Relaxed structures from a DFT study of the aqueous equilibrium [Pt(H2O)4]²⁺ + C6H4N3⁻ ⇌ [Pt(C6H5N3)(OH)(H2O)2]⁺ + H2O; ligand, in any protonation state: benzotriazole

They can include metastable forms and fragments. Learned potentials proposed many of the starting structures.

A dissolved species (6 C, 10 H, 3 N, 3 O and 1 Pt atoms, charge +1, singlet), relaxed in B3LYP-D4 in a continuum of water:
23
pbc="F F F"
Pt -0.771 1.908 -0.894
C 0.093 -2.038 0.153
C 0.846 -2.995 0.852
C 1.875 -2.498 1.637
C 2.151 -1.106 1.731
C 1.407 -0.162 1.042
C 0.363 -0.658 0.242
N -0.567 -0.036 -0.565
N -1.353 -0.918 -1.119
N -0.973 -2.11 -0.697
H 0.629 -4.061 0.776
H 2.496 -3.195 2.204
H 2.974 -0.776 2.368
H 1.609 0.907 1.109
O -0.952 3.966 -1.192
O 1.019 2.063 -1.72
O -2.695 1.933 -0.037
H -1.476 -2.937 -1.024
H -1.788 4.22 -1.623
H -0.242 4.314 -1.762
H 1.379 1.18 -1.893
H -3.327 1.344 -0.486
H -2.696 1.656 0.897

A dissolved species (6 C, 10 H, 3 N, 3 O and 1 Pt atoms, charge +1, singlet), relaxed in B3LYP-D4 in a continuum of water:
23
pbc="F F F"
Pt 1.426 -0.771 1.911
C -0.502 0.032 -1.522
C -0.825 -0.021 -2.896
C -1.874 0.774 -3.321
C -2.601 1.61 -2.422
C -2.297 1.673 -1.074
C -1.227 0.868 -0.624
N -0.685 0.705 0.613
N 0.289 -0.168 0.435
N 0.455 -0.608 -0.798
H -0.268 -0.661 -3.583
H -2.161 0.766 -4.376
H -3.42 2.215 -2.817
H -2.852 2.313 -0.386
O 2.412 -1.957 0.56
O 2.608 -1.399 3.522
O 0.35 0.465 3.144
H 1.97 -1.755 -0.306
H 3.351 -1.714 0.458
H 2.889 -2.33 3.461
H 3.427 -0.88 3.615
H -0.122 -0.016 3.85
H -0.342 0.859 2.554

A dissolved species (6 C, 10 H, 3 N, 3 O and 1 Pt atoms, charge +1, singlet), relaxed in B3LYP-D4 in a continuum of water:
23
pbc="F F F"
Pt -1.373 0.364 -2.065
C 0.25 -0.141 1.579
C 0.323 -0.257 2.984
C 1.578 -0.472 3.528
C 2.745 -0.573 2.715
C 2.69 -0.462 1.336
C 1.416 -0.243 0.766
N 1.026 -0.09 -0.528
N -0.28 0.086 -0.461
N -0.808 0.068 0.748
H -0.571 -0.18 3.606
H 1.684 -0.568 4.611
H 3.709 -0.742 3.201
H 3.583 -0.539 0.714
O -2.499 0.683 -3.801
O -3.001 0.525 -0.831
O 0.343 0.179 -3.171
H -2.846 -0.144 -4.182
H -3.276 1.255 -3.66
H -3.671 -0.165 -0.993
H -2.638 0.363 0.078
H 0.555 0.984 -3.679
H 1.061 0.069 -2.495

A dissolved species (6 C, 10 H, 3 N, 3 O and 1 Pt atoms, charge +1, singlet), relaxed in B3LYP-D4 in a continuum of water:
23
pbc="F F F"
Pt 0.904 -0.87 2.169
C 0.098 0.948 -1.323
C 0.3 1.744 -2.473
C -0.759 1.841 -3.358
C -1.998 1.173 -3.128
C -2.211 0.389 -2.008
C -1.139 0.28 -1.094
N -1.025 -0.398 0.079
N 0.2 -0.136 0.495
N 0.92 0.652 -0.281
H 1.249 2.255 -2.648
H -0.65 2.446 -4.261
H -2.798 1.287 -3.864
H -3.159 -0.123 -1.832
O 2.635 0.165 1.8
O -0.915 -1.777 2.444
O 1.698 -1.626 3.954
H 3.416 -0.413 1.713
H 2.486 0.582 0.912
H -1.429 -1.545 1.627
H -0.853 -2.75 2.47
H 1.087 -1.557 4.71
H 1.944 -2.567 3.897

A dissolved species (6 C, 10 H, 3 N, 3 O and 1 Pt atoms, charge +1, singlet), relaxed in B3LYP-D4 in a continuum of water:
23
pbc="F F F"
Pt -1.516 -0.026 1.704
C 0.574 -0.028 -0.55
C 1.605 0.72 0.046
C 2.738 0.927 -0.724
C 2.856 0.411 -2.044
C 1.846 -0.33 -2.639
C 0.698 -0.538 -1.858
N -0.481 -1.195 -2.065
N -1.28 -1.117 -1.014
N -0.666 -0.423 -0.097
H 1.508 1.109 1.06
H 3.569 1.502 -0.31
H 3.773 0.606 -2.604
H 1.931 -0.729 -3.65
O -1.292 1.992 1.415
O -1.699 -2.03 2.099
O -2.291 0.381 3.499
H -0.792 -1.707 -2.892
H -1.69 2.309 0.583
H -1.75 2.471 2.132
H -2.322 -2.478 1.495
H -2.062 -2.155 2.997
H -3.256 0.327 3.418

A dissolved species with 12 outer waters (6 C, 34 H, 3 N, 15 O and 1 Pt atoms, charge +1, singlet), relaxed in B3LYP-D4 in a continuum of water:
59
pbc="F F F"
Pt 0.559 1.03 0.41
C 2.105 -2.807 0.978
C 3.03 -3.703 1.541
C 3.885 -3.172 2.494
C 3.831 -1.804 2.883
C 2.92 -0.92 2.329
C 2.052 -1.451 1.359
N 1.056 -0.882 0.601
N 0.525 -1.78 -0.18
N 1.129 -2.932 0.033
H 3.067 -4.751 1.241
H 4.625 -3.822 2.965
H 4.531 -1.447 3.641
H 2.869 0.129 2.619
O 0.06 3.03 0.171
O 2.37 1.373 -0.406
O -1.315 0.617 1.181
H 0.899 -3.718 -0.613
H -0.84 3.151 -0.271
H 0.74 3.489 -0.408
H 3.029 1.306 0.303
H -1.978 0.587 0.425
H -1.637 1.297 1.84
O -4.072 3.329 1.067
H -3.474 3.053 1.798
H -4.594 2.52 0.855
O -2.895 0.566 -0.936
H -2.674 1.472 -1.241
H -2.414 -0.073 -1.523
O 2.992 -0.705 -2.035
H 2.757 0.076 -1.463
H 3.717 -0.397 -2.597
O 0.46 -4.4 -2.194
H 0.794 -3.649 -2.756
H 0.896 -5.201 -2.521
O 1.114 -2.111 -3.516
H 0.254 -1.696 -3.302
H 1.77 -1.595 -2.987
O -1.377 -1.248 -2.27
H -0.77 -1.4 -1.512
H -1.806 -2.127 -2.402
O -2.172 2.448 2.91
H -1.428 3.103 2.989
H -2.375 2.15 3.809
O 2.135 3.872 -1.227
H 2.012 3.921 -2.187
H 2.396 2.925 -1.035
O -0.11 4.178 2.706
H 0.676 3.947 3.223
H 0.067 3.832 1.802
O -5.341 0.979 0.25
H -4.525 0.669 -0.205
H -5.494 0.337 0.96
O -2.3 3.274 -0.943
H -2.422 4.007 -1.564
H -2.986 3.391 -0.223
O -2.236 -3.866 -2.59
H -2.764 -4.199 -1.849
H -1.323 -4.2 -2.426

A dissolved species with 12 outer waters (6 C, 34 H, 3 N, 15 O and 1 Pt atoms, charge +1, singlet), relaxed in B3LYP-D4 in a continuum of water:
59
pbc="F F F"
Pt 0.11 -0.419 -0.351
C -2.182 2.122 -2.575
C -2.588 2.961 -3.636
C -3.869 3.479 -3.563
C -4.741 3.185 -2.473
C -4.355 2.364 -1.428
C -3.051 1.826 -1.492
N -2.375 1.005 -0.647
N -1.183 0.832 -1.202
N -1.015 1.464 -2.347
H -1.919 3.186 -4.469
H -4.23 4.134 -4.36
H -5.741 3.624 -2.471
H -5.022 2.138 -0.593
O 1.725 0.731 -0.849
O -1.491 -1.563 0.213
O 1.406 -1.739 0.577
H 2.603 0.278 -0.602
H 1.758 0.942 -1.839
H -2.306 -1.033 0.1
H -1.56 -2.389 -0.41
H 1.374 -1.55 1.58
H 1.127 -2.692 0.482
O 3.878 -0.473 -0.048
H 3.347 -1.22 0.286
H 4.089 0.067 0.752
O -0.91 -3.045 2.645
H -1.29 -2.482 1.943
H -0.169 -2.5 2.988
O -2.527 1.04 2.179
H -2.522 0.995 1.191
H -2.875 0.181 2.462
O 3.673 -0.686 4.127
H 4.328 -1.393 4.022
H 3.915 -0.008 3.451
O 1.198 -1.239 3.104
H 2.085 -1.123 3.527
H 0.767 -0.341 3.138
O 0.47 -4.259 0.609
H 1.051 -5.005 0.82
H -0.023 -4.038 1.44
O 0.075 1.207 3.116
H -0.837 1.169 2.742
H 0.615 1.709 2.467
O -1.434 -3.62 -1.28
H -0.952 -3.252 -2.059
H -0.744 -4.071 -0.742
O 1.505 1.32 -3.375
H 1.604 0.542 -3.946
H 0.526 1.39 -3.185
O 1.846 2.457 1.352
H 1.822 3.414 1.2
H 1.742 2.04 0.47
O -0.069 -2.222 -3.246
H 0.79 -2.608 -3.478
H 0.147 -1.515 -2.608
O 4.141 1.172 2.147
H 4.899 1.772 2.214
H 3.361 1.74 1.929
